Relaxed structures: F-43m BeTe(100) on P42/nmc ZrO2(001)

4 cells of BeTe(100) on 5 of ZrO2(001), with [011] along [120]; the film is strained by +0.7% and +0.7% in the plane and −0.6% along its normal. The learned potential PET-MAD placed the film on the substrate, for up to three pairs of terminations. DFT then relaxed up to 6 Å on each side of the interface, with the rest of the substrate held and the rest of the film rigid, and the same atoms of each slab alone.

The interface (28 Be, 70 O, 28 Te and 35 Zr atoms), relaxed in r2SCAN+rVV10:
161
Lattice="3.5958 7.1917 0 -7.1917 3.5958 0 0 0 50.4" pbc="T T F"
O -5.412 3.603 6.766
O -1.817 3.603 6.766
O 1.779 3.603 6.766
O -1.817 7.199 6.766
O 1.779 7.199 6.766
Zr -1.815 1.804 7.714
Zr -5.41 5.4 7.714
Zr -1.815 5.4 7.714
Zr 1.781 5.4 7.714
Zr -1.815 8.995 7.714
O -3.612 1.808 8.651
O -0.016 1.808 8.651
O -3.612 5.404 8.651
O -0.016 5.404 8.651
O -3.612 9 8.651
O -5.41 3.605 9.383
O -1.815 3.605 9.383
O 1.781 3.605 9.383
O -1.815 7.201 9.383
O 1.781 7.201 9.383
Zr -3.615 3.597 10.353
Zr -0.019 3.597 10.353
Zr -3.615 7.193 10.353
Zr -0.019 7.193 10.353
Zr 3.577 7.193 10.353
O -0.006 1.799 11.358
O -3.602 5.395 11.358
O -0.006 5.395 11.358
O -3.602 8.991 11.358
O -0.006 8.991 11.358
O -5.395 3.596 11.963
O -1.799 3.596 11.963
O 1.796 3.596 11.963
O -1.8 7.192 11.963
O 1.796 7.192 11.963
Zr -1.798 1.798 12.973
Zr -5.394 5.394 12.973
Zr -1.798 5.394 12.973
Zr 1.798 5.394 12.973
Zr -1.798 8.99 12.973
O -3.596 1.798 14.014
O 0 1.798 14.014
O -3.596 5.394 14.014
O 0 5.394 14.014
O -3.596 8.99 14.014
O -5.394 3.596 14.532
O -1.798 3.596 14.532
O 1.798 3.596 14.532
O -1.798 7.192 14.532
O 1.798 7.192 14.532
Zr 0 0 15.573
Zr -3.596 3.596 15.573
Zr 0 3.596 15.573
Zr -3.596 7.192 15.573
Zr 0 7.192 15.573
O -3.596 1.798 16.614
O 0 1.798 16.614
O -3.596 5.394 16.614
O 0 5.394 16.614
O -3.596 8.99 16.614
O -5.394 3.596 17.133
O -1.798 3.596 17.133
O 1.798 3.596 17.133
O -1.798 7.192 17.133
O 1.798 7.192 17.133
Zr -1.798 1.798 18.174
Zr -5.394 5.394 18.174
Zr -1.798 5.394 18.174
Zr 1.798 5.394 18.174
Zr -1.798 8.99 18.174
O -3.595 1.828 19.181
O -0.01 1.808 19.197
O -3.597 5.391 19.175
O 0.003 5.382 19.196
O -3.593 8.958 19.198
O -5.42 3.595 19.721
O 1.8 7.197 19.746
O -1.8 3.598 19.836
O 1.791 3.584 19.829
O -1.779 7.202 19.802
Zr -3.659 3.555 20.742
Zr -0.016 3.621 20.836
Zr -3.578 7.238 20.792
Zr 0.044 7.202 20.784
Zr 3.588 7.192 20.799
O -3.544 5.38 21.738
O -0.048 8.984 21.735
O 0.077 1.794 21.791
O -0.047 5.44 21.794
O -3.798 9.006 21.756
O -5.378 3.504 22.333
O 1.812 7.235 22.426
O 1.792 3.622 22.594
O -1.995 7.281 22.571
O -1.621 3.551 22.654
Zr -5.292 5.315 23.295
Zr -1.921 5.429 23.413
Zr 1.844 5.443 23.436
Zr -1.609 1.726 23.537
Zr -1.597 9.026 23.53
O -3.656 4.894 24.238
O 0.188 8.711 24.227
O -0.06 5.739 24.321
O 0.286 1.274 24.37
O -3.598 9.441 24.379
Be -6.974 3.551 25.333
Be -0.289 5.613 25.823
Te -2.439 6.352 26.517
Te -4.904 2.907 26.563
Te 1.233 4.091 26.65
Te -1.49 0.877 26.733
Be -3.65 4.537 27.895
Be -0.133 2.518 28.031
Be -1.829 8.193 28.018
Be 1.65 6.129 28.119
Te -1.903 3.565 29.38
Te -5.464 5.323 29.431
Te -0.128 7.135 29.489
Te -3.676 8.932 29.468
Be -2.783 1.754 30.838
Be -6.372 3.538 30.855
Be -1.024 5.335 30.855
Be -4.598 7.134 30.851
Te -0.997 0.844 32.254
Te -4.593 2.642 32.254
Te 0.801 4.44 32.254
Te -2.795 6.238 32.254
Be -0.098 2.642 33.657
Be -3.694 4.44 33.657
Be 1.7 6.238 33.657
Be -1.896 8.036 33.657
Te -1.896 3.541 35.06
Te -5.492 5.339 35.06
Te -0.098 7.137 35.06
Te -3.694 8.935 35.06
Be -2.795 1.743 36.463
Be -6.391 3.541 36.463
Be -0.997 5.339 36.463
Be -4.593 7.137 36.463
Te -0.997 0.844 37.866
Te -4.593 2.642 37.866
Te 0.801 4.44 37.866
Te -2.795 6.238 37.866
Be -0.098 2.642 39.269
Be -3.694 4.44 39.269
Be 1.7 6.238 39.269
Be -1.896 8.036 39.269
Te -1.904 3.545 40.66
Te -5.484 5.335 40.659
Te -0.091 7.132 40.659
Te -3.702 8.939 40.66
Be -2.794 1.744 42.093
Be -6.39 3.542 42.094
Be -0.996 5.34 42.094
Be -4.593 7.138 42.093
Be -3.7 4.451 43.48
Be 1.693 6.249 43.48
Te -0.903 1.03 43.556
Te -4.68 2.469 43.557
Te 0.714 4.267 43.557
Te -2.701 6.423 43.556

The strained slab of F-43m BeTe(100) alone (28 Be and 28 Te atoms), relaxed in r2SCAN+rVV10:
56
Lattice="3.5958 7.1917 0 -7.1917 3.5958 0 0 0 30.24" pbc="T T F"
Te -1.169 0.915 6.603
Te -4.401 2.531 6.603
Be -6.38 3.522 6.618
Te 0.989 4.329 6.605
Be -0.984 5.33 6.648
Te -2.97 6.308 6.605
Be -0.09 2.622 8.086
Be -3.687 4.42 8.086
Be 1.708 6.218 8.088
Be -1.89 8.017 8.088
Te -1.884 3.529 9.513
Te -5.488 5.311 9.513
Te -0.094 7.111 9.516
Te -3.683 8.92 9.516
Be -2.787 1.725 10.91
Be -6.383 3.52 10.914
Be -0.989 5.319 10.915
Be -4.586 7.115 10.909
Te -0.99 0.823 12.311
Te -4.585 2.62 12.311
Te 0.808 4.418 12.311
Te -2.788 6.216 12.311
Be -0.091 2.62 13.714
Be -3.687 4.418 13.714
Be 1.707 6.216 13.714
Be -1.889 8.014 13.714
Te -1.889 3.519 15.117
Te -5.484 5.317 15.117
Te -0.091 7.115 15.117
Te -3.687 8.913 15.117
Be -2.788 1.722 16.52
Be -6.383 3.519 16.52
Be -0.99 5.317 16.52
Be -4.585 7.115 16.52
Te -0.99 0.823 17.923
Te -4.585 2.62 17.923
Te 0.808 4.418 17.923
Te -2.788 6.216 17.923
Be -0.091 2.62 19.326
Be -3.687 4.418 19.326
Be 1.707 6.216 19.326
Be -1.889 8.014 19.326
Te -1.897 3.524 20.718
Te -5.477 5.313 20.716
Te -0.083 7.111 20.716
Te -3.695 8.917 20.718
Be -2.787 1.723 22.151
Be -6.382 3.521 22.151
Be -0.988 5.319 22.151
Be -4.585 7.117 22.151
Be -3.693 4.429 23.537
Be 1.701 6.227 23.537
Te -0.896 1.008 23.613
Te -4.673 2.447 23.614
Te 0.721 4.245 23.614
Te -2.694 6.402 23.613

The interface (28 Be, 70 O, 28 Te and 35 Zr atoms), relaxed in r2SCAN+rVV10:
161
Lattice="3.5958 7.1917 0 -7.1917 3.5958 0 0 0 53.76" pbc="T T F"
O -5.412 3.603 6.634
O -1.817 3.603 6.634
O 1.779 3.603 6.634
O -1.817 7.199 6.634
O 1.779 7.199 6.634
Zr -1.815 1.804 7.582
Zr -5.41 5.4 7.582
Zr -1.815 5.4 7.582
Zr 1.781 5.4 7.582
Zr -1.815 8.995 7.582
O -3.612 1.808 8.519
O -0.016 1.808 8.519
O -3.612 5.404 8.519
O -0.016 5.404 8.519
O -3.612 9 8.519
O -5.41 3.605 9.251
O -1.815 3.605 9.251
O 1.781 3.605 9.251
O -1.815 7.201 9.251
O 1.781 7.201 9.251
Zr -3.615 3.597 10.221
Zr -0.019 3.597 10.221
Zr -3.615 7.193 10.221
Zr -0.019 7.193 10.221
Zr 3.577 7.193 10.221
O -0.006 1.799 11.227
O -3.602 5.395 11.227
O -0.006 5.395 11.227
O -3.602 8.991 11.227
O -0.006 8.991 11.227
O -5.395 3.596 11.831
O -1.799 3.596 11.831
O 1.796 3.596 11.831
O -1.8 7.192 11.831
O 1.796 7.192 11.831
Zr -1.798 1.798 12.841
Zr -5.394 5.394 12.841
Zr -1.798 5.394 12.841
Zr 1.798 5.394 12.841
Zr -1.798 8.99 12.841
O -3.596 1.798 13.882
O 0 1.798 13.882
O -3.596 5.394 13.882
O 0 5.394 13.882
O -3.596 8.99 13.882
O -5.394 3.596 14.4
O -1.798 3.596 14.4
O 1.798 3.596 14.4
O -1.798 7.192 14.4
O 1.798 7.192 14.4
Zr 0 0 15.441
Zr -3.596 3.596 15.441
Zr 0 3.596 15.441
Zr -3.596 7.192 15.441
Zr 0 7.192 15.441
O -3.596 1.798 16.483
O 0 1.798 16.483
O -3.596 5.394 16.483
O 0 5.394 16.483
O -3.596 8.99 16.483
O -5.394 3.596 17.001
O -1.798 3.596 17.001
O 1.798 3.596 17.001
O -1.798 7.192 17.001
O 1.798 7.192 17.001
Zr -1.798 1.798 18.042
Zr -5.394 5.394 18.042
Zr -1.798 5.394 18.042
Zr 1.798 5.394 18.042
Zr -1.798 8.99 18.042
O 0.001 1.794 19.053
O -3.595 5.39 19.058
O 0 5.391 19.053
O -3.595 8.988 19.058
O 0 8.984 19.058
O -1.797 3.589 19.65
O -5.391 7.187 19.649
O -5.391 3.591 19.66
O -1.798 7.185 19.66
O 1.8 7.186 19.651
Zr -3.59 3.589 20.661
Zr 0.002 3.586 20.655
Zr -3.598 7.178 20.661
Zr 0.003 7.181 20.659
Zr -3.595 10.778 20.66
O 0.009 1.79 21.624
O -3.588 5.384 21.636
O 0.009 5.383 21.624
O -3.587 8.979 21.638
O 0.005 8.982 21.639
O -5.395 3.589 22.383
O -1.8 3.595 22.354
O -5.379 7.174 22.353
O -1.784 7.18 22.382
O 1.804 7.183 22.354
Zr -1.822 1.794 23.286
Zr -5.401 5.388 23.312
Zr -1.796 5.381 23.312
Zr 1.818 5.38 23.285
Zr -1.8 8.981 23.318
O -0.032 1.823 24.217
O -3.596 5.386 24.239
O 0.033 5.354 24.215
O -3.598 1.801 24.255
O -3.593 8.97 24.254
Te -6.273 4.377 27.124
Te -0.956 6.319 27.125
Be -0.413 1.494 28.829
Be 0.375 5.606 28.829
Be -4.969 3.764 28.886
Be -2.264 6.93 28.885
Te -0.02 3.55 30.079
Te -3.616 5.348 30.126
Te 1.778 7.146 30.092
Te -1.819 8.943 30.148
Be -1.82 4.422 31.534
Be -5.411 6.277 31.534
Be 0.003 8.062 31.544
Be -3.637 9.829 31.545
Te -2.713 2.653 32.948
Te -6.317 4.457 32.929
Te -0.914 6.244 32.928
Te -4.519 8.048 32.948
Be -0.918 1.756 34.343
Be -4.514 3.554 34.343
Be 0.88 5.352 34.343
Be -2.716 7.149 34.343
Te -0.019 3.554 35.746
Te -3.615 5.352 35.746
Te 1.778 7.149 35.746
Te -1.817 8.947 35.746
Be -1.817 4.453 37.15
Be -5.413 6.25 37.15
Be -0.019 8.049 37.15
Be -3.615 9.846 37.15
Te -2.716 2.655 38.553
Te -6.312 4.453 38.553
Te -0.918 6.25 38.553
Te -4.514 8.049 38.553
Be -0.918 1.756 39.956
Be -4.514 3.554 39.956
Be 0.88 5.352 39.956
Be -2.716 7.149 39.956
Te -0.019 3.554 41.359
Te -3.615 5.352 41.359
Te 1.778 7.149 41.359
Te -1.817 8.947 41.359
Be -1.793 4.439 42.754
Be -5.442 6.263 42.755
Be -0.048 8.061 42.755
Be -3.591 9.833 42.754
Te -2.72 2.655 44.171
Te -6.315 4.452 44.172
Te -0.921 6.25 44.172
Te -4.517 8.049 44.171
Be -1.171 1.26 45.407
Be -4.27 4.049 45.408
Be 1.123 5.847 45.408
Be -2.969 6.654 45.407
Te -3.633 5.357 47.158
Te 1.761 7.155 47.158

The strained slab of F-43m BeTe(100) alone (28 Be and 28 Te atoms), relaxed in r2SCAN+rVV10:
56
Lattice="3.5958 7.1917 0 -7.1917 3.5958 0 0 0 33.6" pbc="T T F"
Te -6.312 4.45 6.769
Te -0.918 6.248 6.769
Be -0.432 1.512 8.507
Be -4.999 3.795 8.507
Be 0.395 5.593 8.507
Be -2.23 6.906 8.507
Te -0.019 3.552 9.765
Te -3.615 5.351 9.764
Te 1.779 7.149 9.764
Te -1.817 8.946 9.765
Be -1.829 4.428 11.191
Be -5.401 6.272 11.191
Be -0.007 8.07 11.191
Be -3.627 9.822 11.191
Te -2.716 2.653 12.597
Te -6.312 4.451 12.577
Te -0.919 6.249 12.577
Te -4.514 8.047 12.597
Be -0.919 1.753 13.987
Be -4.515 3.551 13.987
Be 0.879 5.349 13.987
Be -2.717 7.147 13.987
Te -0.02 3.551 15.39
Te -3.616 5.349 15.39
Te 1.778 7.147 15.39
Te -1.818 8.945 15.39
Be -1.818 4.45 16.793
Be -5.414 6.248 16.793
Be -0.02 8.046 16.793
Be -3.616 9.844 16.793
Te -2.717 2.652 18.197
Te -6.313 4.45 18.197
Te -0.919 6.248 18.197
Te -4.515 8.046 18.197
Be -0.919 1.753 19.599
Be -4.515 3.551 19.599
Be 0.879 5.349 19.599
Be -2.717 7.147 19.599
Te -0.02 3.551 21.003
Te -3.616 5.349 21.003
Te 1.778 7.147 21.003
Te -1.818 8.945 21.003
Be -1.794 4.437 22.398
Be -5.443 6.261 22.399
Be -0.049 8.059 22.399
Be -3.591 9.83 22.398
Te -2.72 2.653 23.815
Te -6.316 4.45 23.816
Te -0.922 6.248 23.816
Te -4.518 8.046 23.815
Be -1.172 1.258 25.051
Be -4.271 4.047 25.052
Be 1.123 5.845 25.052
Be -2.969 6.652 25.051
Te -3.634 5.355 26.802
Te 1.76 7.153 26.802
